Relaxed crystal structures

La2HfSe5 (Pnma), relaxed in HSE06:
{"group": "Pnma", "cell": {"a": 12.003, "b": 8.541, "c": 7.737}, "sites": [["La", "8d", 0.1721, -0.0003, 0.0563], ["Hf", "4c", 0.0087, 0.25, 0.5731], ["Se", "4c", 0.006, 0.25, 0.94], ["Se", "4c", 0.1903, 0.25, 0.3588], ["Se", "4c", 0.292, 0.25, 0.8395], ["Se", "8d", 0.0737, 0.5359, 0.6761]]}

Sc2TeSe2 (Immm), relaxed in HSE06:
{"group": "Immm", "cell": {"a": 3.97, "b": 5.365, "c": 12.684}, "sites": [["Sc", "4i", 0, 0, 0.1671], ["Te", "2b", 0, 0.5, 0.5], ["Se", "4j", 0.5, 0, 0.3101]]}

LaYTe3 (Cmcm), relaxed in HSE06:
{"group": "Cmcm", "cell": {"a": 4.366, "b": 14.281, "c": 10.834}, "sites": [["La", "4c", 0, 0.2499, 0.25], ["Y", "4a", 0, 0, 0], ["Te", "4c", 0, 0.9122, 0.25], ["Te", "8f", 0, 0.3546, 0.5607]]}

LaYTe3 (Pnma), relaxed in HSE06:
{"group": "Pnma", "cell": {"a": 12.222, "b": 4.444, "c": 11.824}, "sites": [["Y", "4c", 0.9869, 0.25, 0.3112], ["La", "4c", 0.3014, 0.25, 0.4956], ["Te", "4c", 0.0395, 0.25, 0.8703], ["Te", "4c", 0.8883, 0.25, 0.5549], ["Te", "4c", 0.2292, 0.25, 0.2021]]}

LaYTe3 (Fddd), relaxed in HSE06:
{"group": "Fddd", "origin": 2, "cell": {"a": 12.501, "b": 8.842, "c": 27.425}, "sites": [["La", "16g", 0.125, 0.125, 0.041], ["Y", "16g", 0.125, 0.125, 0.3758], ["Te", "16f", 0.125, 0.3763, 0.125], ["Te", "32h", 0.1304, 0.3787, 0.453]]}

HfTe4 (P4/mcc), relaxed in HSE06:
{"group": "P4/mcc", "cell": {"a": 6.598, "c": 7.296}, "sites": [["Hf", "2a", 0, 0, 0.25], ["Te", "8m", 0.1356, 0.3307, 0]]}

HfTe4 (P21/m), relaxed in HSE06:
{"group": "P2_1/m", "cell": {"a": 9.882, "b": 3.998, "c": 9.539, "beta": 100.37}, "sites": [["Hf", "2e", 0.1884, 0.25, 0.1539], ["Te", "2e", 0.1239, 0.75, 0.9253], ["Te", "2e", 0.1172, 0.75, 0.357], ["Te", "2e", 0.3799, 0.75, 0.3061], ["Te", "2e", 0.396, 0.25, 0.955]]}

Sc2TeSe2 (Fddd), relaxed in HSE06:
{"group": "Fddd", "origin": 2, "cell": {"a": 11.539, "b": 7.802, "c": 23.383}, "sites": [["Sc", "16g", 0.125, 0.125, 0.0383], ["Sc", "16g", 0.125, 0.125, 0.3767], ["Te", "16f", 0.125, 0.3907, 0.125], ["Se", "32h", 0.1106, 0.3818, 0.4552]]}
